Relaxed structures from a DFT study of a neutral P atom on Si's site in clean Si(001)-2×1, with its top two layers of Ge

They can include metastable forms and reference structures, such as a clean host or a free molecule. Learned potentials proposed many of the starting structures, and made any amorphous part.

A slab (Ge32H32PSi191, net moment 1 μB), relaxed in r2SCAN+rVV10 with the first 64 atoms held:
256
Lattice="15.3748 0 0 0 15.3748 0 0 0 32.5" pbc="T T F"
H 1.133 1.922 6
H 2.711 1.922 6
H 4.977 1.922 6
H 6.554 1.922 6
H 8.82 1.922 6
H 10.398 1.922 6
H 12.664 1.922 6
H 14.242 1.922 6
H 1.133 5.766 6
H 2.711 5.766 6
H 4.977 5.766 6
H 6.554 5.766 6
H 8.82 5.766 6
H 10.398 5.766 6
H 12.664 5.766 6
H 14.242 5.766 6
H 1.133 9.609 6
H 2.711 9.609 6
H 4.977 9.609 6
H 6.554 9.609 6
H 8.82 9.609 6
H 10.398 9.609 6
H 12.664 9.609 6
H 14.242 9.609 6
H 1.133 13.453 6
H 2.711 13.453 6
H 4.977 13.453 6
H 6.554 13.453 6
H 8.82 13.453 6
H 10.398 13.453 6
H 12.664 13.453 6
H 14.242 13.453 6
Si 0 1.922 6.968
Si 3.844 1.922 6.968
Si 7.687 1.922 6.968
Si 11.531 1.922 6.968
Si 0 5.766 6.968
Si 3.844 5.766 6.968
Si 7.687 5.766 6.968
Si 11.531 5.766 6.968
Si 0 9.609 6.968
Si 3.844 9.609 6.968
Si 7.687 9.609 6.968
Si 11.531 9.609 6.968
Si 0 13.453 6.968
Si 3.844 13.453 6.968
Si 7.687 13.453 6.968
Si 11.531 13.453 6.968
Si 0 0 8.327
Si 3.844 0 8.327
Si 7.687 0 8.327
Si 11.531 0 8.327
Si 0 3.844 8.327
Si 3.844 3.844 8.327
Si 7.687 3.844 8.327
Si 11.531 3.844 8.327
Si 0 7.687 8.327
Si 3.844 7.687 8.327
Si 7.687 7.687 8.327
Si 11.531 7.687 8.327
Si 0 11.531 8.327
Si 3.844 11.531 8.327
Si 7.687 11.531 8.327
Si 11.531 11.531 8.327
Si 1.923 0.002 9.684
Si 5.765 0 9.686
Si 9.609 -0.001 9.681
Si 13.452 0.002 9.688
Si 1.922 3.844 9.682
Si 5.766 3.843 9.685
Si 9.609 3.843 9.68
Si 13.453 3.844 9.687
Si 1.922 7.687 9.682
Si 5.765 7.688 9.685
Si 9.609 7.688 9.68
Si 13.452 7.687 9.687
Si 1.923 11.529 9.684
Si 5.765 11.531 9.686
Si 9.61 11.532 9.681
Si 13.452 11.529 9.688
Si 1.924 1.926 11.043
Si 5.764 1.922 11.046
Si 9.61 1.922 11.037
Si 1.921 5.766 11.038
Si 5.764 5.766 11.044
Si 9.61 5.766 11.035
Si 13.453 5.766 11.047
Si 1.924 9.606 11.043
Si 5.764 9.609 11.046
Si 9.61 9.609 11.037
Si 1.921 13.453 11.037
Si 5.765 13.453 11.046
Si 9.61 13.453 11.037
Si 13.453 13.453 11.046
Si 13.45 1.925 11.051
Si 13.45 9.606 11.051
Si 0.005 1.921 12.402
Si 3.844 1.926 12.408
Si 7.693 1.916 12.396
Si 11.521 1.925 12.407
Si 0.005 5.766 12.401
Si 3.84 5.766 12.401
Si 7.693 5.766 12.395
Si 11.524 5.765 12.4
Si 0.005 9.609 12.402
Si 3.844 9.606 12.408
Si 7.693 9.614 12.396
Si 11.52 9.606 12.408
Si 0.005 13.453 12.4
Si 3.838 13.453 12.399
Si 7.693 13.453 12.398
Si 11.526 13.453 12.399
Si 7.694 3.842 13.748
Si 7.698 7.689 13.75
Si 0.009 -0.001 13.759
Si 3.835 0 13.758
Si 11.527 -0.001 13.759
Si 0.006 3.844 13.758
Si 3.836 3.854 13.77
Si 11.519 3.853 13.768
Si 0.009 7.686 13.76
Si 3.84 7.678 13.769
Si 11.523 7.678 13.768
Si 0.006 11.531 13.758
Si 3.832 11.532 13.76
Si 7.694 11.533 13.758
Si 11.523 11.532 13.76
Si 7.698 15.373 13.759
Si 1.923 -0.001 15.135
Si 13.455 -0.001 15.102
Si 1.917 3.842 15.137
Si 5.78 3.836 15.108
Si 9.59 3.833 15.14
Si 13.452 3.841 15.104
Si 1.924 7.69 15.137
Si 5.784 7.697 15.108
Si 9.596 7.697 15.141
Si 13.455 7.689 15.105
Si 1.918 11.532 15.135
Si 5.764 11.536 15.098
Si 9.607 11.536 15.131
Si 13.452 11.532 15.101
Si 5.766 15.37 15.097
Si 9.613 15.369 15.131
Si 13.445 5.765 16.449
Si 1.918 1.92 16.501
Si 5.758 1.914 16.452
Si 9.617 1.913 16.502
Si 13.455 1.919 16.454
Si 1.925 5.766 16.495
Si 5.774 5.767 16.462
Si 9.601 5.764 16.505
Si 1.919 9.612 16.502
Si 5.76 9.618 16.455
Si 9.617 9.618 16.503
Si 13.456 9.612 16.454
Si 1.92 13.453 16.501
Si 5.763 13.453 16.454
Si 9.611 13.453 16.503
Si 13.453 13.453 16.454
Si 3.863 1.921 17.837
Si 7.662 1.924 17.817
Si 11.56 1.92 17.839
Si 15.349 1.917 17.839
P 7.662 5.767 17.829
Si 15.348 5.768 17.839
Si 3.865 9.616 17.837
Si 7.665 9.602 17.821
Si 11.562 9.617 17.839
Si 15.35 9.608 17.84
Si 11.558 13.45 17.836
Si 3.866 13.451 17.835
Si 7.661 13.456 17.83
Si 15.349 13.455 17.836
Si 3.871 5.764 17.853
Si 11.551 5.762 17.855
Si 7.639 0.005 19.204
Si 3.882 3.839 19.202
Si 11.586 3.837 19.206
Si 15.347 3.843 19.188
Si 7.665 3.855 19.178
Si 3.862 7.693 19.19
Si 7.648 7.676 19.196
Si 11.568 7.693 19.19
Si 15.327 7.687 19.201
Si 3.89 11.535 19.202
Si 7.663 11.528 19.193
Si 11.581 11.534 19.206
Si 15.349 11.533 19.19
Si 3.866 15.373 19.19
Si 11.558 15.371 19.192
Si 15.325 15.372 19.203
Si 1.913 0 20.481
Si 1.922 3.847 20.483
Si 9.62 3.866 20.472
Si 1.911 7.686 20.485
Si 9.616 7.666 20.476
Si 1.927 11.534 20.48
Si 9.617 11.534 20.481
Si 9.602 15.372 20.477
Si 5.742 0 20.626
Si 13.48 3.844 20.637
Si 5.78 3.864 20.62
Si 5.737 7.668 20.622
Si 13.438 7.685 20.636
Si 5.787 11.532 20.626
Si 13.478 11.533 20.634
Si 13.432 15.373 20.633
Si 1.915 1.923 21.808
Si 9.587 1.928 21.79
Si 1.92 5.766 21.815
Si 9.609 5.765 21.826
Si 1.918 9.611 21.808
Si 9.591 9.604 21.794
Si 1.923 13.454 21.812
Si 9.608 13.455 21.817
Si 5.773 1.927 21.993
Si 13.45 1.92 22.01
Si 5.765 5.765 22.02
Si 13.454 5.765 22.016
Si 5.776 9.604 21.993
Si 13.456 9.609 22.009
Si 5.768 13.453 22.006
Si 13.456 13.453 22.016
Ge 0.054 1.784 23.346
Ge 7.742 1.794 23.337
Ge 3.788 2.066 23.327
Ge 11.454 2.06 23.318
Ge 0.059 9.474 23.348
Ge 7.744 9.472 23.339
Ge 3.791 9.736 23.326
Ge 11.463 9.734 23.323
Ge 3.792 13.313 23.341
Ge 7.741 13.592 23.347
Ge 3.783 5.624 23.351
Ge 11.478 5.624 23.355
Ge 0.058 5.901 23.352
Ge 7.743 5.901 23.353
Ge 11.476 13.313 23.35
Ge 0.063 13.589 23.351
Ge 2.891 0.002 24.173
Ge 0.967 3.84 24.187
Ge 8.655 3.843 24.192
Ge 2.878 7.687 24.183
Ge 10.555 7.683 24.179
Ge 0.976 11.529 24.187
Ge 8.65 11.533 24.175
Ge 10.552 15.373 24.169
Ge 0.533 0.003 25.03
Ge 8.198 0.008 25.024
Ge 3.332 3.836 25.033
Ge 11.015 3.829 25.03
Ge 0.52 7.689 25.035
Ge 8.199 7.692 25.032
Ge 3.344 11.522 25.021
Ge 11.007 11.514 25.015

A slab (Ge32H32PSi191, net moment 1 μB), relaxed in r2SCAN+rVV10 with the first 64 atoms held:
256
Lattice="15.3748 0 0 0 15.3748 0 0 0 32.5" pbc="T T F"
H 1.133 1.922 6
H 2.711 1.922 6
H 4.977 1.922 6
H 6.554 1.922 6
H 8.82 1.922 6
H 10.398 1.922 6
H 12.664 1.922 6
H 14.242 1.922 6
H 1.133 5.766 6
H 2.711 5.766 6
H 4.977 5.766 6
H 6.554 5.766 6
H 8.82 5.766 6
H 10.398 5.766 6
H 12.664 5.766 6
H 14.242 5.766 6
H 1.133 9.609 6
H 2.711 9.609 6
H 4.977 9.609 6
H 6.554 9.609 6
H 8.82 9.609 6
H 10.398 9.609 6
H 12.664 9.609 6
H 14.242 9.609 6
H 1.133 13.453 6
H 2.711 13.453 6
H 4.977 13.453 6
H 6.554 13.453 6
H 8.82 13.453 6
H 10.398 13.453 6
H 12.664 13.453 6
H 14.242 13.453 6
Si 0 1.922 6.968
Si 3.844 1.922 6.968
Si 7.687 1.922 6.968
Si 11.531 1.922 6.968
Si 0 5.766 6.968
Si 3.844 5.766 6.968
Si 7.687 5.766 6.968
Si 11.531 5.766 6.968
Si 0 9.609 6.968
Si 3.844 9.609 6.968
Si 7.687 9.609 6.968
Si 11.531 9.609 6.968
Si 0 13.453 6.968
Si 3.844 13.453 6.968
Si 7.687 13.453 6.968
Si 11.531 13.453 6.968
Si 0 0 8.327
Si 3.844 0 8.327
Si 7.687 0 8.327
Si 11.531 0 8.327
Si 0 3.844 8.327
Si 3.844 3.844 8.327
Si 7.687 3.844 8.327
Si 11.531 3.844 8.327
Si 0 7.687 8.327
Si 3.844 7.687 8.327
Si 7.687 7.687 8.327
Si 11.531 7.687 8.327
Si 0 11.531 8.327
Si 3.844 11.531 8.327
Si 7.687 11.531 8.327
Si 11.531 11.531 8.327
Si 1.922 0 9.681
Si 5.766 0 9.685
Si 9.609 0 9.68
Si 13.453 0 9.686
Si 1.922 3.841 9.681
Si 5.772 3.844 9.692
Si 9.603 3.844 9.687
Si 13.453 3.841 9.686
Si 1.922 7.688 9.681
Si 5.766 7.688 9.681
Si 9.609 7.687 9.676
Si 13.453 7.687 9.686
Si 1.922 11.534 9.681
Si 5.771 11.531 9.692
Si 9.603 11.53 9.687
Si 13.453 11.534 9.686
Si 1.921 1.921 11.038
Si 5.763 1.921 11.048
Si 9.612 1.921 11.039
Si 13.454 1.921 11.046
Si 1.918 5.765 11.033
Si 9.619 5.779 11.043
Si 13.457 5.764 11.042
Si 1.917 9.61 11.034
Si 9.619 9.596 11.044
Si 13.457 9.61 11.042
Si 1.92 13.454 11.037
Si 5.763 13.454 11.048
Si 9.612 13.454 11.039
Si 13.454 13.454 11.046
Si 5.755 5.779 11.052
Si 5.755 9.596 11.052
Si 0.005 1.921 12.401
Si 3.836 1.919 12.4
Si 7.693 1.928 12.395
Si 11.528 1.919 12.401
Si 0.005 5.763 12.401
Si 3.83 5.758 12.401
Si 7.693 5.771 12.406
Si 11.535 5.758 12.401
Si 0.005 9.612 12.402
Si 3.83 9.617 12.401
Si 7.692 9.604 12.407
Si 11.535 9.617 12.401
Si 7.692 13.447 12.395
Si 0.005 13.454 12.401
Si 3.836 13.456 12.4
Si 11.528 13.456 12.4
Si 3.839 7.688 13.743
Si 11.517 7.687 13.742
Si 0.006 0 13.759
Si 3.832 0 13.762
Si 7.693 0 13.762
Si 11.522 0 13.762
Si 0.01 3.842 13.76
Si 3.833 3.839 13.76
Si 7.697 3.847 13.779
Si 11.529 3.839 13.76
Si 0.007 7.687 13.754
P 7.693 7.687 13.752
Si 0.01 11.533 13.76
Si 3.833 11.537 13.76
Si 7.697 11.528 13.779
Si 11.529 11.537 13.76
Si 1.917 0 15.137
Si 5.763 0 15.1
Si 9.607 0 15.135
Si 13.452 0 15.102
Si 1.922 3.842 15.138
Si 5.76 3.835 15.103
Si 9.619 3.835 15.138
Si 13.457 3.842 15.104
Si 1.924 7.687 15.139
Si 5.774 7.688 15.096
Si 9.598 7.687 15.127
Si 13.446 7.687 15.106
Si 1.922 11.533 15.137
Si 5.76 11.54 15.104
Si 9.618 11.54 15.138
Si 13.457 11.534 15.104
Si 5.784 5.757 16.448
Si 5.783 9.618 16.448
Si 1.921 1.92 16.503
Si 5.766 1.916 16.459
Si 9.608 1.916 16.507
Si 13.453 1.92 16.455
Si 1.921 5.765 16.5
Si 9.591 5.757 16.496
Si 13.453 5.765 16.452
Si 1.921 9.61 16.499
Si 9.59 9.617 16.495
Si 13.453 9.61 16.451
Si 1.921 13.455 16.504
Si 5.766 13.459 16.459
Si 9.608 13.459 16.508
Si 13.453 13.455 16.455
Si 3.868 1.918 17.836
Si 7.662 1.923 17.84
Si 11.557 1.918 17.836
Si 15.35 1.924 17.837
Si 3.872 5.78 17.826
Si 7.662 5.762 17.849
Si 11.552 5.78 17.826
Si 15.349 5.765 17.837
Si 3.871 9.595 17.826
Si 7.661 9.612 17.849
Si 11.552 9.595 17.825
Si 15.349 9.61 17.836
Si 3.868 13.457 17.837
Si 7.662 13.452 17.841
Si 11.557 13.457 17.837
Si 15.35 13.45 17.838
Si 3.892 0 19.204
Si 7.661 0 19.196
Si 11.578 0 19.204
Si 15.349 0 19.189
Si 3.877 3.849 19.179
Si 7.639 3.839 19.209
Si 11.549 3.849 19.18
Si 15.327 3.845 19.2
Si 3.894 7.688 19.204
Si 7.661 7.687 19.198
Si 11.575 7.688 19.203
Si 15.349 7.688 19.189
Si 3.876 11.526 19.179
Si 7.638 11.535 19.209
Si 11.548 11.526 19.179
Si 15.326 11.53 19.2
Si 1.928 0.001 20.479
Si 9.616 0 20.483
Si 1.92 3.849 20.47
Si 9.603 3.844 20.482
Si 1.928 7.688 20.479
Si 9.616 7.687 20.485
Si 1.919 11.526 20.471
Si 9.603 11.529 20.482
Si 5.786 0 20.634
Si 13.475 0 20.629
Si 5.741 3.845 20.633
Si 13.426 3.849 20.622
Si 5.786 7.688 20.637
Si 13.474 7.688 20.629
Si 5.741 11.53 20.633
Si 13.426 11.525 20.622
Si 1.924 1.927 21.8
Si 9.609 1.922 21.812
Si 1.923 5.766 21.808
Si 9.607 5.764 21.815
Si 1.923 9.61 21.807
Si 9.607 9.609 21.813
Si 1.923 13.45 21.803
Si 9.609 13.452 21.812
Si 5.763 1.923 22.012
Si 13.449 1.925 22.002
Si 5.764 5.764 22.014
Si 13.45 5.766 22.007
Si 5.764 9.611 22.015
Si 13.45 9.609 22.007
Si 13.449 13.449 22.001
Si 5.763 13.452 22.012
Ge 3.781 1.788 23.343
Ge 11.475 1.787 23.343
Ge 0.057 2.061 23.331
Ge 7.744 2.059 23.345
Ge 0.056 5.626 23.339
Ge 7.744 5.628 23.348
Ge 3.782 5.902 23.347
Ge 11.473 5.903 23.345
Ge 3.783 9.474 23.347
Ge 11.473 9.474 23.346
Ge 0.057 9.744 23.339
Ge 7.744 9.745 23.348
Ge 0.057 13.31 23.332
Ge 7.745 13.315 23.344
Ge 3.781 13.589 23.343
Ge 11.474 13.589 23.343
Ge 8.654 -0.001 24.183
Ge 2.869 3.845 24.184
Ge 10.562 3.845 24.182
Ge 0.965 7.685 24.181
Ge 8.654 7.686 24.187
Ge 2.869 11.532 24.183
Ge 10.561 11.533 24.183
Ge 0.959 15.372 24.173
Ge 3.316 0.001 25.025
Ge 11.015 0.001 25.028
Ge 0.507 3.839 25.026
Ge 8.203 3.842 25.034
Ge 3.323 7.688 25.032
Ge 11.015 7.689 25.032
Ge 0.508 11.53 25.027
Ge 8.203 11.532 25.033

A slab (Ge32H32PSi191, net moment 1 μB), relaxed in r2SCAN+rVV10 with the first 64 atoms held:
256
Lattice="15.3748 0 0 0 15.3748 0 0 0 32.5" pbc="T T F"
H 1.133 1.922 6
H 2.711 1.922 6
H 4.977 1.922 6
H 6.554 1.922 6
H 8.82 1.922 6
H 10.398 1.922 6
H 12.664 1.922 6
H 14.242 1.922 6
H 1.133 5.766 6
H 2.711 5.766 6
H 4.977 5.766 6
H 6.554 5.766 6
H 8.82 5.766 6
H 10.398 5.766 6
H 12.664 5.766 6
H 14.242 5.766 6
H 1.133 9.609 6
H 2.711 9.609 6
H 4.977 9.609 6
H 6.554 9.609 6
H 8.82 9.609 6
H 10.398 9.609 6
H 12.664 9.609 6
H 14.242 9.609 6
H 1.133 13.453 6
H 2.711 13.453 6
H 4.977 13.453 6
H 6.554 13.453 6
H 8.82 13.453 6
H 10.398 13.453 6
H 12.664 13.453 6
H 14.242 13.453 6
Si 0 1.922 6.968
Si 3.844 1.922 6.968
Si 7.687 1.922 6.968
Si 11.531 1.922 6.968
Si 0 5.766 6.968
Si 3.844 5.766 6.968
Si 7.687 5.766 6.968
Si 11.531 5.766 6.968
Si 0 9.609 6.968
Si 3.844 9.609 6.968
Si 7.687 9.609 6.968
Si 11.531 9.609 6.968
Si 0 13.453 6.968
Si 3.844 13.453 6.968
Si 7.687 13.453 6.968
Si 11.531 13.453 6.968
Si 0 0 8.327
Si 3.844 0 8.327
Si 7.687 0 8.327
Si 11.531 0 8.327
Si 0 3.844 8.327
Si 3.844 3.844 8.327
Si 7.687 3.844 8.327
Si 11.531 3.844 8.327
Si 0 7.687 8.327
Si 3.844 7.687 8.327
Si 7.687 7.687 8.327
Si 11.531 7.687 8.327
Si 0 11.531 8.327
Si 3.844 11.531 8.327
Si 7.687 11.531 8.327
Si 11.531 11.531 8.327
Si 1.922 0 9.681
Si 5.766 0 9.685
Si 9.609 0 9.68
Si 13.453 0 9.686
Si 1.922 3.841 9.681
Si 5.772 3.844 9.692
Si 9.603 3.844 9.687
Si 13.453 3.841 9.686
Si 1.922 7.687 9.681
Si 5.766 7.688 9.681
Si 9.609 7.687 9.676
Si 13.453 7.687 9.686
Si 1.922 11.534 9.681
Si 5.772 11.531 9.691
Si 9.603 11.53 9.687
Si 13.453 11.534 9.686
Si 1.921 1.921 11.037
Si 5.763 1.921 11.048
Si 9.612 1.921 11.039
Si 13.454 1.921 11.046
Si 1.917 5.764 11.034
Si 9.619 5.779 11.044
Si 13.458 5.764 11.042
Si 1.917 9.61 11.033
Si 9.619 9.596 11.044
Si 13.457 9.61 11.042
Si 1.921 13.454 11.038
Si 5.763 13.454 11.048
Si 9.612 13.454 11.039
Si 13.454 13.454 11.046
Si 5.755 5.779 11.052
Si 5.755 9.597 11.052
Si 0.006 1.92 12.401
Si 3.837 1.92 12.4
Si 7.693 1.927 12.395
Si 11.528 1.919 12.4
Si 0.005 5.763 12.402
Si 3.83 5.758 12.401
Si 7.692 5.771 12.407
Si 11.535 5.758 12.401
Si 0.005 9.611 12.401
Si 3.83 9.618 12.401
Si 7.691 9.603 12.407
Si 11.535 9.617 12.401
Si 7.693 13.447 12.395
Si 0.006 13.454 12.401
Si 3.837 13.456 12.4
Si 11.528 13.455 12.401
Si 3.843 7.688 13.741
Si 11.521 7.688 13.741
Si 0.01 0 13.761
Si 3.836 0 13.761
Si 7.698 0 13.763
Si 11.527 0 13.761
Si 0.007 3.841 13.758
Si 3.83 3.839 13.761
Si 7.694 3.846 13.778
Si 11.526 3.838 13.761
Si 0.01 7.687 13.755
P 7.696 7.687 13.754
Si 0.007 11.533 13.758
Si 3.83 11.536 13.761
Si 7.694 11.528 13.778
Si 11.526 11.536 13.761
Si 1.924 0 15.136
Si 5.766 0.001 15.1
Si 9.614 0 15.135
Si 13.456 0 15.102
Si 1.917 3.841 15.137
Si 5.758 3.834 15.103
Si 9.613 3.835 15.138
Si 13.454 3.841 15.103
Si 1.931 7.687 15.139
Si 5.776 7.688 15.096
Si 9.605 7.687 15.128
Si 13.45 7.688 15.106
Si 1.917 11.533 15.137
Si 5.758 11.54 15.103
Si 9.613 11.54 15.137
Si 13.454 11.533 15.104
Si 5.785 5.757 16.447
Si 5.784 9.618 16.448
Si 1.922 1.92 16.504
Si 5.767 1.916 16.459
Si 9.609 1.916 16.508
Si 13.454 1.92 16.455
Si 1.922 5.764 16.499
Si 9.592 5.757 16.495
Si 13.454 5.764 16.451
Si 1.922 9.61 16.5
Si 9.591 9.617 16.496
Si 13.454 9.61 16.451
Si 1.922 13.455 16.503
Si 5.767 13.459 16.459
Si 9.609 13.458 16.507
Si 13.454 13.455 16.455
Si 3.869 1.924 17.838
Si 7.663 1.917 17.841
Si 11.558 1.924 17.837
Si 15.35 1.918 17.838
Si 3.873 5.774 17.825
Si 7.663 5.767 17.848
Si 11.554 5.774 17.825
Si 15.351 5.77 17.836
Si 3.873 9.602 17.826
Si 7.663 9.607 17.849
Si 11.553 9.601 17.826
Si 15.35 9.604 17.837
Si 3.868 13.452 17.837
Si 7.663 13.457 17.84
Si 11.557 13.451 17.836
Si 15.35 13.456 17.837
Si 3.871 0 19.191
Si 7.64 -0.001 19.208
Si 11.557 0 19.19
Si 15.328 -0.001 19.203
Si 3.901 3.849 19.193
Si 7.663 3.839 19.194
Si 11.573 3.849 19.193
Si 15.35 3.845 19.186
Si 3.873 7.687 19.19
Si 7.64 7.687 19.211
Si 11.554 7.687 19.189
Si 15.328 7.687 19.202
Si 3.9 11.527 19.193
Si 7.662 11.536 19.194
Si 11.572 11.526 19.193
Si 15.35 11.53 19.186
Si 1.917 0 20.479
Si 9.605 -0.001 20.483
Si 9.617 3.846 20.481
Si 1.933 3.851 20.47
Si 1.917 7.687 20.478
Si 9.605 7.687 20.485
Si 1.933 11.526 20.47
Si 9.617 11.53 20.481
Si 5.743 0 20.634
Si 13.431 -0.001 20.629
Si 5.788 3.845 20.632
Si 13.472 3.849 20.622
Si 5.743 7.687 20.636
Si 13.431 7.687 20.629
Si 5.787 11.53 20.632
Si 13.472 11.525 20.622
Si 1.929 1.928 21.802
Si 9.612 1.923 21.811
Si 1.926 5.766 21.808
Si 9.61 5.765 21.813
Si 1.926 9.61 21.807
Si 9.61 9.61 21.814
Si 1.929 13.449 21.802
Si 9.612 13.452 21.81
Si 5.766 1.923 22.011
Si 13.45 1.925 22.001
Si 5.768 5.764 22.014
Si 13.452 5.765 22.007
Si 5.767 9.61 22.013
Si 13.452 9.609 22.007
Si 13.45 13.448 22.002
Si 5.766 13.452 22.011
Ge 0.059 1.788 23.329
Ge 7.748 1.786 23.343
Ge 3.786 2.06 23.343
Ge 11.476 2.06 23.342
Ge 3.787 5.628 23.347
Ge 11.476 5.63 23.346
Ge 0.059 5.901 23.339
Ge 7.747 5.901 23.349
Ge 0.059 9.471 23.338
Ge 7.747 9.472 23.347
Ge 3.786 9.746 23.345
Ge 11.475 9.745 23.345
Ge 3.787 13.314 23.345
Ge 11.476 13.315 23.344
Ge 0.059 13.583 23.33
Ge 7.747 13.587 23.344
Ge 2.874 0 24.177
Ge 10.566 0 24.181
Ge 0.968 3.842 24.179
Ge 8.659 3.842 24.186
Ge 2.874 7.687 24.182
Ge 10.564 7.688 24.185
Ge 0.97 11.528 24.178
Ge 8.659 11.53 24.186
Ge 8.207 -0.001 25.028
Ge 3.327 3.843 25.033
Ge 11.02 3.843 25.031
Ge 0.513 7.686 25.026
Ge 8.206 7.687 25.034
Ge 3.328 11.531 25.033
Ge 11.019 11.531 25.032
Ge 0.512 15.373 25.012
